Relaxed structures: amorphous SiO2/HfO2 with an oxide layer of 50% P and 50% Sc

Each slab has the added oxide between SiO2 below and HfO2 above. Learned potentials melted, quenched and relaxed it. DFT then relaxed only its middle, for up to 12 steps.

A slab (Hf24O112P4Sc4Si24), relaxed in r2SCAN:
168
Lattice="10.5 0 0 0 10.5 0 0 0 30" pbc="T T F"
O 9.397 2.346 5.423
O 8.346 4.826 5.43
O 0.727 4.237 5.457
Si 9.644 3.925 5.825
O 1.41 1.772 5.893
O 10.32 10.194 5.914
O 6.551 6.678 6.037
O 3.377 3.662 6.101
Si 10.37 1.303 6.209
Si 1.814 3.294 6.303
O 2.364 9.515 6.418
Si 7.235 5.285 6.547
O 4.699 8.564 6.642
O 6.019 4.172 6.692
Si 0.819 9.331 6.869
O 4.219 6.012 6.962
Si 5.361 7.169 7.029
Si 4.443 4.417 7.084
O 0.429 7.787 7.197
O 9.6 4.135 7.412
Si 3.451 9.07 7.546
O 9.992 1.498 7.791
O 1.483 3.366 7.901
O 7.773 5.666 8.056
O 7.209 2.226 8.408
O 2.749 7.837 8.384
O 0.869 9.965 8.369
Si 0.24 4.218 8.531
Si 1.226 7.245 8.546
O 4.053 10.207 8.549
O 4.112 3.984 8.609
O 0.948 5.666 8.642
O 5.928 7.349 8.557
Si 10.428 0.563 9.044
Si 7.189 6.609 9.241
O 8.309 7.625 9.839
O 0.478 7.863 9.819
O 9.336 10.063 9.812
Si 7.018 1.87 9.867
O 9.956 3.881 9.895
Si 4.453 0.101 10.043
Si 3.555 4.217 10.103
O 5.919 0.782 10.344
O 0.667 1.333 10.26
Si 9.585 8.507 10.32
O 3.332 1.164 10.44
O 2.181 3.436 10.509
O 6.57 5.757 10.492
O 3.257 5.744 10.643
O 4.288 9.256 10.917
Si 2.006 1.892 10.974
O 7.967 2.49 11.034
O 4.705 3.559 11.047
Si 9.216 3.57 11.292
O 8.518 4.968 11.945
O 9.881 8.358 11.916
Si 6.981 5.521 12.035
Si 2.981 6.118 12.224
O 1.879 9.045 12.249
Si 3.509 8.981 12.305
O 10.225 3.302 12.481
O 1.393 6.472 12.539
O 2.123 1.635 12.58
Si 4.718 3.771 12.662
O 3.833 7.432 12.667
O 6.73 6.914 12.846
Si 0.737 7.993 12.765
O 6.175 4.415 12.902
O 3.52 4.819 13.054
O 3.968 10.222 13.25
O 4.548 2.348 13.385
Si 3.399 1.215 13.504
O 8.068 8.703 13.776
Sc 9.723 4.653 13.947
P 7.469 7.355 14.179
O 0.293 8.139 14.31
O 8.488 6.251 14.412
O 8.181 0.793 14.693
Hf 9.439 9.662 14.871
O 0.594 0.398 14.982
O 8.973 3.155 14.985
O 2.965 1.208 15.068
O 6.554 7.601 15.37
P 8.158 2.011 15.614
O 0.283 5.086 15.564
P 1.618 1.115 15.833
O 2.695 8.018 15.753
O 6.766 2.455 15.992
Sc 1.238 6.766 16.247
O 1.235 2.488 16.262
O 8.78 9.057 16.518
O 9.048 1.651 16.878
O 5.182 5.397 16.977
O 2.665 5.508 16.969
O 1.957 0.208 17.065
Hf 10.247 3.797 17.082
Hf 6.903 8.665 17.219
O 8.41 4.415 17.318
Hf 3.122 8.869 17.372
O 5.017 9.581 17.366
Sc 6.608 3.978 17.476
P 3.922 5.629 17.799
O 1.027 7.789 17.949
O 3.935 7.134 18.405
O 7.23 7.232 18.413
O 0.287 4.837 18.61
O 7.389 10.132 18.572
O 7.114 2.168 18.709
O 3.593 1.698 18.848
O 0.212 2.24 18.778
Hf 8.896 0.909 18.853
Sc 5.482 0.637 19.044
O 3.941 4.629 18.959
Hf 1.739 0.802 19.167
O 2.517 9.431 19.366
O 10.425 10.118 19.429
O 6.513 4.709 19.464
Hf 0.493 8.134 19.863
Hf 7.473 6.37 20.132
Hf 3.551 3.182 20.338
Hf 0.169 3.765 20.303
O 5.019 9.762 20.255
Hf 7.302 3.186 20.438
Hf 3.99 8.141 20.422
O 8.801 4.632 20.603
O 9.275 7.29 20.558
O 8.939 1.888 20.673
O 1.984 4.315 20.699
O 2.022 1.761 20.849
O 5.472 2.182 20.776
O 5.611 6.982 20.842
O 2.066 7.336 20.815
O 0.289 3.141 22.47
O 3.795 3.137 22.467
O 7.295 3.139 22.468
O 0.287 8.393 22.482
O 3.794 8.389 22.479
O 7.295 8.391 22.481
O 0.296 0.613 22.668
O 3.796 0.61 22.665
O 7.297 0.611 22.668
O 0.297 5.866 22.675
O 3.797 5.864 22.671
O 7.298 5.864 22.673
Hf 2.046 1.726 22.951
Hf 5.548 1.725 22.951
Hf 9.046 1.729 22.953
Hf 2.046 6.979 22.965
Hf 5.548 6.977 22.964
Hf 9.046 6.982 22.968
Hf 0.297 4.39 24.057
Hf 3.797 4.388 24.053
Hf 7.298 4.388 24.056
Hf 0.295 9.645 24.063
Hf 3.796 9.644 24.06
Hf 7.296 9.643 24.062
O 2.045 3.096 24.421
O 5.546 3.095 24.423
O 9.045 3.096 24.428
O 2.043 8.349 24.435
O 5.545 8.348 24.436
O 9.043 8.35 24.443
O 2.047 0.291 24.482
O 5.545 0.291 24.483
O 9.046 0.293 24.485
O 2.05 5.536 24.488
O 5.547 5.535 24.486
O 9.048 5.537 24.489

A slab (Hf24O112P4Sc4Si24), relaxed in r2SCAN:
168
Lattice="10.5 0 0 0 10.5 0 0 0 30" pbc="T T F"
O 9.19 0.723 5.422
O 6.332 1.3 5.401
O 3.861 0.31 5.564
O 1.359 10.039 5.648
O 3.289 8.157 5.828
O 3.444 5.372 5.981
Si 7.74 1.018 6.175
Si 2.856 9.693 6.21
Si 10.483 0.13 6.293
Si 4.929 1.329 6.255
O 4.402 2.863 6.335
Si 3.821 6.833 6.607
O 5.456 6.79 6.624
Si 3.469 4.04 6.93
O 7.414 4.981 6.894
O 1.947 3.514 6.98
O 8.003 7.577 6.99
O 7.447 10.14 6.957
O 9.841 3.925 7.128
O 0.426 1.409 7.163
O 7.867 2.301 7.162
O 9.927 9.384 7.166
Si 6.879 6.454 7.319
Si 0.567 2.962 7.554
Si 8.284 3.799 7.59
Si 8.409 9.022 7.595
O 5.157 0.792 7.788
O 3.045 9.826 7.841
O 3.082 6.84 8.085
O 3.98 4.497 8.435
O 5.314 8.679 8.608
Si 4.472 10.071 8.614
O 6.716 6.516 8.938
O 0.556 2.949 9.172
O 8.104 3.951 9.182
O 8.279 9.181 9.187
Si 3.441 5.81 9.268
Si 5.738 7.536 9.726
O 2.159 5.372 10.102
O 3.929 10.42 10.137
O 4.509 6.603 10.221
O 8.988 7.104 10.548
Si 8.412 3.345 10.648
Si 8.205 8.515 10.641
O 1.474 0.955 10.696
Si 0.689 2.358 10.66
O 6.607 8.225 10.922
O 9.572 2.26 10.979
O 7.048 2.569 11.172
Si 2.621 10.368 11.179
O 2.065 8.899 11.466
O 8.616 4.626 11.575
Si 1.717 5.065 11.637
O 1.361 3.47 11.653
O 8.91 9.488 11.727
Si 9.255 6.077 11.758
O 0.354 5.967 11.91
O 5.365 1.382 12.47
O 3.072 0.468 12.647
P 6.752 2.03 12.591
O 2.679 5.78 12.671
O 7.717 0.899 12.908
Sc 1.837 7.613 13.003
O 8.582 6.698 13.063
Si 8.793 10.185 13.192
Si 4.251 0.896 13.595
O 6.734 3.145 13.6
O 10.068 0.416 13.821
O 8.308 9.001 14.195
Si 9.031 7.539 14.365
O 0.139 7.597 14.456
O 2.523 8.551 14.522
O 4.896 10.136 14.474
O 4.078 2.053 14.706
Sc 5.296 3.672 14.989
O 3.995 5.122 15.17
O 6.913 0.747 15.414
Si 10.469 0.712 15.425
O 1.412 1.386 15.479
O 8.37 6.646 15.55
P 5.758 10.313 15.766
O 9.389 1.79 16.045
Hf 1.456 8.386 16.09
O 10.411 9.778 16.187
O 6.11 9.018 16.448
P 3.337 5.361 16.544
O 2.339 6.525 16.536
Sc 2.956 1.333 16.619
O 6.232 3.4 16.659
O 5.001 0.581 16.907
Hf 7.702 1.931 16.939
O 2.6 4.053 16.974
O 2.507 9.844 17.03
P 8.431 6.423 17.094
O 9.275 5.155 17.381
O 4.471 5.616 17.548
O 7.002 6.135 17.519
O 9.109 7.652 17.676
O 7.731 0.371 18.175
Hf 5.8 9.729 18.516
O 3.061 1.302 18.622
Hf 5.983 4.614 18.637
O 0.963 8.139 18.603
O 7.686 3.034 18.751
O 0.377 0.161 18.961
O 0.503 3.062 18.98
Sc 2.343 4.092 19.048
O 7.247 8.563 19.042
Hf 9.229 9.399 19.024
O 4.289 3.524 19.116
O 4.086 8.803 19.061
Hf 2.238 9.873 19.087
Hf 9.472 4.391 19.307
O 2.618 6.089 19.568
Si 1.274 7.038 19.783
O 5.69 0.684 19.915
O 7.821 5.352 19.885
O 0.164 5.875 19.896
O 5.487 6.037 20.01
Hf 7.461 1.777 20.438
Hf 4.009 1.942 20.408
O 9.039 0.504 20.502
Hf 0.465 1.609 20.452
Hf 7.365 7.175 20.51
Hf 4.094 7.315 20.477
O 9.133 8.266 20.708
O 2.26 0.513 20.783
O 2.079 8.153 20.792
O 2.272 3.104 20.878
O 9.228 3.06 20.914
O 5.844 3 20.977
O 5.736 8.366 21.04
O 0.479 1.883 22.573
O 3.975 1.884 22.575
O 7.477 1.883 22.574
O 0.479 7.134 22.577
O 3.976 7.133 22.578
O 7.474 7.135 22.578
O 0.476 4.405 22.766
O 3.977 4.405 22.77
O 7.477 4.405 22.768
O 0.476 9.655 22.768
O 3.979 9.658 22.767
O 7.475 9.655 22.771
Hf 2.226 3.287 23.058
Hf 5.726 3.288 23.058
Hf 9.226 3.287 23.058
Hf 2.227 8.538 23.061
Hf 5.725 8.536 23.064
Hf 9.226 8.537 23.062
Hf 0.477 0.622 24.154
Hf 3.978 0.622 24.156
Hf 7.477 0.621 24.157
Hf 0.477 5.871 24.156
Hf 3.976 5.871 24.159
Hf 7.477 5.871 24.157
O 2.225 1.911 24.531
O 5.727 1.905 24.526
O 9.226 1.907 24.527
O 2.226 7.162 24.534
O 5.723 7.157 24.533
O 9.227 7.158 24.531
O 2.224 4.72 24.585
O 5.728 4.716 24.587
O 9.227 4.718 24.585
O 2.228 9.972 24.584
O 5.726 9.965 24.593
O 9.227 9.968 24.589

A slab (Hf24O112P4Sc4Si24), relaxed in r2SCAN:
168
Lattice="10.5 0 0 0 10.5 0 0 0 30" pbc="T T F"
O 3.067 4.83 5.471
O 4.667 7.1 5.539
O 5.625 4.54 5.591
O 2.52 8.545 5.666
O 5.421 1.825 5.851
O 1.335 2.779 5.88
O 0.708 10.421 5.923
Si 4.436 5.567 5.985
O 0.04 7.7 6
O 4.965 9.688 5.983
O 9.241 5.176 6.111
O 7.597 3.036 6.35
Si 4.02 8.399 6.275
O 3.071 0.876 6.372
Si 1.106 8.886 6.383
Si 1.522 1.25 6.486
Si 5.995 3.208 6.455
Si 2.011 4.146 6.513
Si 4.64 0.647 6.617
Si 10.241 6.297 6.779
O 1.077 5.396 6.967
Si 8.636 4.002 7.08
O 4.352 5.691 7.606
O 9.753 3.099 7.821
O 2.792 3.655 7.866
O 3.855 8.33 7.905
O 1.115 1.322 8.031
O 5.402 3.393 7.98
O 1.316 8.785 8.01
O 5.012 0.699 8.201
O 7.817 4.798 8.237
O 9.558 6.74 8.198
Si 4.153 4.334 8.464
Si 10.461 2.067 8.839
Si 2.661 8.774 8.927
Si 8.626 5.834 9.166
O 3.078 10.144 9.64
O 0.827 3.282 9.655
Si 4.497 0.432 9.759
O 3.806 4.607 9.967
O 7.544 6.703 9.995
O 2.47 7.605 10.009
O 10.006 1.254 10.141
O 9.409 5.012 10.273
O 4.094 1.786 10.584
Si 0.274 4.332 10.748
O 5.508 10.173 10.796
O 1.288 5.502 11.09
Si 6.697 6.502 11.348
O 5.816 5.136 11.397
Si 2.121 6.856 11.393
Si 4.222 4.952 11.458
O 5.702 7.734 11.475
Si 0.148 1.777 11.614
O 1.793 1.606 11.907
Si 3.368 2.046 12.018
O 10.382 3.342 11.975
O 3.493 6.242 12.042
Si 5.583 9.2 12.144
O 3.8 3.648 12.362
O 1.424 7.83 12.412
O 9.653 0.886 12.493
O 7.661 6.314 12.645
O 6.971 9.36 13.036
O 4.324 9.345 13.143
O 4.15 1.518 13.351
O 6.963 4.122 13.778
Si 9.675 0.469 14.037
P 7.466 5.553 14.012
Sc 1.49 8.679 14.122
O 10.284 9.502 14.144
Sc 5.217 3.178 14.159
Si 7.427 9.412 14.623
O 8.203 0.352 14.734
O 0.127 1.629 14.698
O 8.815 5.656 14.659
O 6.337 6.267 14.794
Sc 4.291 10.475 14.822
O 2.222 0.048 14.935
O 4.214 4.156 15.404
O 5.978 9.395 15.411
O 1.008 7.363 15.544
O 8.087 8.203 15.501
Si 1.289 1.124 15.703
O 5.455 1.645 15.662
O 3.936 7.342 16.009
Sc 9.599 6.783 16.17
Hf 5.911 7.551 16.318
O 1.953 2.346 16.521
O 0.301 0.278 16.793
O 3.894 10.147 16.849
O 1.672 4.936 16.898
O 6.636 3.285 17.041
O 9.473 4.884 16.972
P 5.851 1.965 17.125
Hf 3.364 3.876 17.095
Hf 2.276 6.938 17.053
O 9.372 2.384 17.265
O 7.192 6.624 17.729
O 6.522 0.826 17.845
P 9.929 1.06 17.807
O 4.543 2.324 17.944
Hf 0.468 3.733 18.006
O 0.289 6.975 18.027
Hf 8.026 4.288 18.19
O 3.755 5.619 18.212
O 5.236 8.468 18.194
P 3.965 9.393 18.153
O 2.737 8.471 18.335
O 9.023 0.087 18.514
O 0.432 1.597 18.867
O 2.412 3.443 19.109
O 3.957 10.436 19.29
O 9.898 4.559 19.402
O 7.632 2.677 19.513
O 6.907 5.048 19.664
Hf 6.815 7.177 19.7
Hf 7.205 0.476 19.826
O 7.195 9.078 19.899
Hf 3.567 1.845 19.961
Hf 10.494 6.798 19.953
O 0.259 8.763 20.1
Hf 3.557 5.405 20.2
Hf 0.136 0.115 20.429
O 4.589 3.678 20.452
O 1.811 6.25 20.721
O 5.118 6.573 20.749
O 8.612 6.79 20.687
O 5.563 1.46 20.774
O 8.848 0.913 20.923
O 1.897 1.123 20.857
Hf 6.53 3.543 20.863
O 0.03 5.069 22.49
O 3.527 5.068 22.491
O 7.027 5.069 22.489
O 0.028 10.32 22.488
O 3.527 10.318 22.489
O 7.028 10.319 22.487
O 0.03 2.346 22.683
O 3.529 2.346 22.684
O 7.028 2.345 22.682
O 0.029 7.596 22.683
O 3.528 7.594 22.686
O 7.029 7.595 22.682
Hf 1.778 1.233 22.973
Hf 5.278 1.232 22.972
Hf 8.779 1.233 22.971
Hf 1.778 6.482 22.975
Hf 5.278 6.481 22.974
Hf 8.779 6.482 22.974
Hf 0.029 3.818 24.073
Hf 3.529 3.817 24.074
Hf 7.029 3.817 24.073
Hf 0.029 9.069 24.073
Hf 3.53 9.068 24.074
Hf 7.029 9.068 24.07
O 1.776 5.112 24.45
O 5.278 5.114 24.449
O 8.778 5.111 24.446
O 1.776 10.363 24.447
O 5.279 10.363 24.446
O 8.777 10.362 24.444
O 1.78 2.67 24.497
O 5.279 2.672 24.497
O 8.778 2.67 24.496
O 1.779 7.921 24.499
O 5.28 7.923 24.497
O 8.779 7.921 24.498

A slab (Hf24O112P4Sc4Si24), relaxed in r2SCAN:
168
Lattice="10.5 0 0 0 10.5 0 0 0 30" pbc="T T F"
O 4.816 9.271 5.437
O 5.303 1.534 5.563
O 7.318 10.379 5.648
O 2.946 6.941 5.66
O 1.127 8.597 5.751
O 5.71 4.229 5.864
Si 5.718 0.02 6.011
O 1.994 0.681 6.081
O 5.503 6.865 6.145
O 0.053 6.23 6.227
Si 4.252 7.87 6.153
Si 1.434 7.113 6.346
Si 5.011 2.874 6.445
O 3.381 3.003 6.411
O 7.854 5.862 6.363
O 9.991 10.393 6.354
O 0.699 2.908 6.521
O 8.59 2.023 6.638
Si 1.025 9.971 6.58
Si 8.499 0.38 6.66
Si 6.28 5.552 6.652
Si 2.096 2.129 6.837
Si 9.253 5.872 7.195
Si 9.8 2.844 7.368
O 5.594 0.103 7.634
O 3.852 8.416 7.62
O 9.397 4.352 7.734
O 5.571 2.79 7.99
O 1.685 7.072 7.966
O 1.512 9.627 8.11
O 8.112 10.235 8.103
O 6.005 5.307 8.253
O 2.183 1.842 8.441
O 9.069 6.907 8.459
Si 2.499 8.381 8.501
O 10.091 1.973 8.704
Si 6.66 10.375 8.816
Si 5.738 3.947 9.129
Si 1.039 2.354 9.434
O 6.086 8.985 9.448
O 1.429 3.973 9.517
O 4.181 4.037 9.633
O 2.825 8.602 10.045
O 6.996 0.836 10.074
Si 8.939 6.831 10.08
Si 2.796 4.489 10.287
O 2.871 6.083 10.411
O 6.541 3.724 10.529
O 9.176 5.288 10.534
O 7.504 7.31 10.745
O 10.191 7.669 10.725
O 1.224 1.747 10.911
Si 6.211 8.322 10.913
Si 3.176 7.478 11.142
O 4.799 7.624 11.429
Si 7.38 0.451 11.622
O 2.61 3.875 11.774
O 6.557 9.563 11.922
O 8.94 0.159 12.059
Si 1.41 2.839 12.134
Si 6.795 3.408 12.132
Si 9.485 4.796 12.054
O 10.457 3.541 12.182
Si 0.316 7.465 12.221
O 1.969 7.604 12.275
O 6.962 1.819 12.373
O 8.047 4.309 12.626
O 10.253 6.039 12.784
O 5.591 3.783 13.212
O 10.161 8.577 13.172
O 1.815 2.145 13.479
O 3.841 9.942 13.456
Si 9.351 9.946 13.487
Sc 2.05 0.466 14.231
O 7.952 9.846 14.283
O 10.492 0.148 14.465
O 5.059 7.932 14.704
P 4.446 9.295 14.667
P 5.595 3.581 14.787
O 6.822 2.736 15.18
O 4.356 2.779 15.217
O 5.595 4.996 15.397
O 5.298 10.309 15.492
O 3.078 9.197 15.553
O 9.079 3.893 15.827
O 1.9 0.959 16.09
Hf 7.348 9.963 16.145
O 8.708 1.042 16.489
Sc 5.443 6.693 16.478
O 9.188 9.108 16.497
Hf 0.114 0.103 16.61
O 9.532 6.288 16.623
Sc 4.663 1.529 16.826
O 6.921 8.03 16.808
P 9.721 4.807 16.854
P 2.773 8.697 17.033
Hf 7.837 2.729 17.096
O 0.692 4.394 17.104
O 1.267 8.781 17.074
O 3.486 7.367 17.183
O 5.894 3.125 17.484
O 6.327 0.577 17.805
Hf 8.766 7.788 17.895
O 3.377 9.726 18.039
O 8.918 4.393 18.15
O 0.458 1.301 18.198
O 3.489 2.31 18.254
Hf 1.609 3.038 18.302
O 5.749 5.777 18.358
O 2.838 4.694 18.836
Hf 4.8 3.935 18.943
O 9.766 9.45 18.98
O 8.281 2.016 19.061
O 9.92 6.822 19.308
O 7.467 8.003 19.433
Hf 6.551 1.026 19.898
O 0.378 3.058 19.898
O 1.811 7.963 19.919
Hf 9.908 1.173 19.966
O 5.697 2.732 20.132
Sc 9.793 4.916 20.064
O 4.369 7.823 20.137
Hf 3.233 9.48 20.075
Hf 2.887 6.235 20.163
Hf 6.325 6.652 20.158
Hf 10.443 8.378 20.442
O 4.811 0.031 20.588
O 8.238 0.164 20.738
O 4.671 5.271 20.669
O 7.955 5.395 20.673
O 1.122 10.31 20.661
O 1.155 5.469 20.763
O 2.941 1.426 22.299
O 6.437 1.422 22.301
O 9.941 1.421 22.305
O 2.943 6.676 22.307
O 6.439 6.672 22.31
O 9.938 6.672 22.31
O 2.936 4.149 22.502
O 6.437 4.148 22.501
O 9.942 4.145 22.501
O 2.937 9.4 22.505
O 6.44 9.395 22.5
O 9.938 9.396 22.496
Hf 1.187 0.012 22.786
Hf 4.69 0.01 22.787
Hf 8.188 0.011 22.786
Hf 1.188 5.26 22.794
Hf 4.687 5.262 22.795
Hf 8.191 5.262 22.792
Hf 2.938 2.673 23.887
Hf 6.437 2.675 23.885
Hf 9.939 2.675 23.888
Hf 2.938 7.926 23.891
Hf 6.439 7.924 23.892
Hf 9.939 7.928 23.889
O 1.196 1.38 24.26
O 4.69 1.38 24.259
O 8.181 1.383 24.257
O 1.187 3.82 24.32
O 4.684 3.82 24.315
O 8.19 3.822 24.312
O 1.195 6.632 24.263
O 4.689 6.629 24.269
O 8.19 6.632 24.265
O 1.184 9.073 24.314
O 4.69 9.069 24.313
O 8.189 9.073 24.313

A slab (Hf24O112P4Sc4Si24), relaxed in r2SCAN:
168
Lattice="10.5 0 0 0 10.5 0 0 0 29" pbc="T T F"
O 5.42 7.312 5.049
O 3.835 1.949 5.05
O 4.566 9.791 5.132
O 7.179 9.641 5.21
O 4.214 4.76 5.297
O 2.009 0.063 5.484
O 0.617 8.298 5.541
O 9.753 10.49 5.542
O 2.869 7.014 5.588
Si 5.799 8.831 5.615
Si 3.579 0.453 5.693
O 0.619 5.64 5.676
Si 4.319 6.324 5.792
O 7.817 1.751 5.899
Si 3.627 3.347 5.896
Si 8.202 0.136 6.022
Si 0.658 9.84 6.038
O 2.006 3.444 6.074
Si 1.352 7.005 6.136
O 9.778 3.491 6.184
Si 0.667 4.243 6.506
Si 8.435 2.931 6.884
O 5.976 8.555 7.208
O 3.978 0.544 7.271
O 4.425 3.103 7.292
O 7.401 4.099 7.407
O 4.625 6.351 7.395
O 0.725 9.852 7.647
O 8.092 10.269 7.617
O 1.272 7.04 7.77
Si 4.677 1.736 8.13
O 0.771 4.534 8.105
Si 5.634 7.336 8.221
O 8.822 2.155 8.251
O 6.238 1.427 8.454
Si 7.788 0.97 8.665
O 6.863 6.361 8.671
Si 7.6 4.952 8.803
Si 1.439 5.827 8.916
O 9.059 5.549 9.141
Si 1.338 9.905 9.114
O 2.686 9.023 9.152
O 1.515 0.993 9.417
O 2.937 6.255 9.444
O 4.952 7.919 9.569
O 4.002 1.867 9.654
Si 3.323 7.75 9.945
O 7.961 0.399 10.146
O 7.333 3.966 10.108
O 1.877 3.643 10.231
O 0.309 9.288 10.158
Si 2.226 2.164 10.265
O 0.646 6.246 10.268
Si 9.584 6.161 10.553
O 9.066 7.617 11.047
Si 4.373 1.296 11.258
O 5.09 10.413 11.277
O 9.139 2.333 11.361
Si 8.309 3.734 11.407
O 3.307 8.07 11.513
Si 10.144 8.771 11.527
Si 8.538 0.822 11.595
O 2.797 1.443 11.664
O 9.204 5.037 11.684
Sc 5.199 8.498 11.86
O 5.228 2.433 12.026
O 5.603 6.556 11.982
O 9.453 10.127 12.139
O 0.647 8.163 12.594
O 7.353 0.991 12.683
O 7.416 3.613 12.806
Si 6.465 2.284 13.039
Si 4.912 6.416 13.42
O 3.311 6.138 13.569
Hf 1.963 7.577 13.966
O 5.081 8.03 13.95
O 8.643 6.876 14.1
O 2.835 9.349 14.147
O 5.756 5.386 14.35
O 6.082 2.203 14.581
Sc 8.186 4.929 14.558
Sc 2.064 0.693 14.693
O 3.633 1.972 14.749
O 9.864 3.852 14.829
O 0.266 1.532 14.995
O 0.319 7.394 15.233
P 9.301 7.288 15.434
P 4.912 1.787 15.557
Hf 4.279 8.879 15.736
P 10.361 2.773 15.815
O 5.171 0.31 15.877
O 7.166 4.139 16.046
O 2.885 7.42 15.952
O 8.67 8.444 16.2
Hf 5.416 5.262 16.325
O 8.881 6.069 16.354
O 2.549 10.493 16.365
O 5.679 7.241 16.531
O 1.127 3.199 16.61
O 5.017 2.769 16.736
O 9.243 2.473 16.823
O 3.794 5.217 17.636
Sc 7.632 7.253 17.673
O 3.9 8.895 17.831
Hf 7.674 3.372 17.862
O 1.172 5.603 17.9
Hf 2.45 7.148 17.945
O 1.216 8.763 17.943
O 7.114 1.296 17.979
O 6.527 5.308 18.047
O 6.735 9.24 18.054
Hf 2.262 3.795 18.225
O 3.009 1.907 18.37
Hf 2.524 10.449 18.356
P 7.443 10.487 18.674
O 8.944 4.304 18.929
O 8.901 10.204 18.924
O 9.196 7.247 19.014
Hf 5.094 5.408 19.499
Hf 10.361 5.508 19.47
O 3.871 7.061 19.496
Hf 5.133 8.742 19.475
Hf 10.43 8.854 19.473
Hf 4.751 2.049 19.567
O 4.111 0.061 19.682
O 6.345 3.379 19.689
O 3.827 3.802 19.766
O 1.161 3.882 19.843
O 6.398 7.154 19.886
O 1.204 10.447 19.893
O 6.601 0.079 19.983
O 1.162 7.192 19.964
O 5.241 1.89 21.582
O 10.496 1.874 21.583
O 0 5.377 21.584
O 5.245 5.38 21.582
O 5.243 8.877 21.575
O 10.493 8.883 21.578
O 2.52 1.884 21.781
O 7.77 1.883 21.777
O 2.523 5.381 21.778
O 7.775 5.378 21.771
O 2.52 8.882 21.77
O 7.767 8.879 21.781
Hf 1.405 0.131 22.064
Hf 6.657 0.132 22.063
Hf 1.407 3.632 22.069
Hf 6.654 3.632 22.067
Hf 1.407 7.132 22.061
Hf 6.656 7.127 22.063
Hf 3.991 1.883 23.168
Hf 9.241 1.879 23.165
Hf 3.992 5.382 23.167
Hf 9.24 5.377 23.165
Hf 3.991 8.881 23.158
Hf 9.243 8.878 23.163
O 0.034 0.127 23.537
O 5.283 0.133 23.53
O 0.034 3.627 23.539
O 5.285 3.635 23.542
O 0.034 7.134 23.531
O 5.285 7.132 23.534
O 2.844 0.13 23.589
O 8.094 0.132 23.591
O 2.843 3.635 23.599
O 8.093 3.632 23.593
O 2.844 7.135 23.588
O 8.094 7.125 23.591
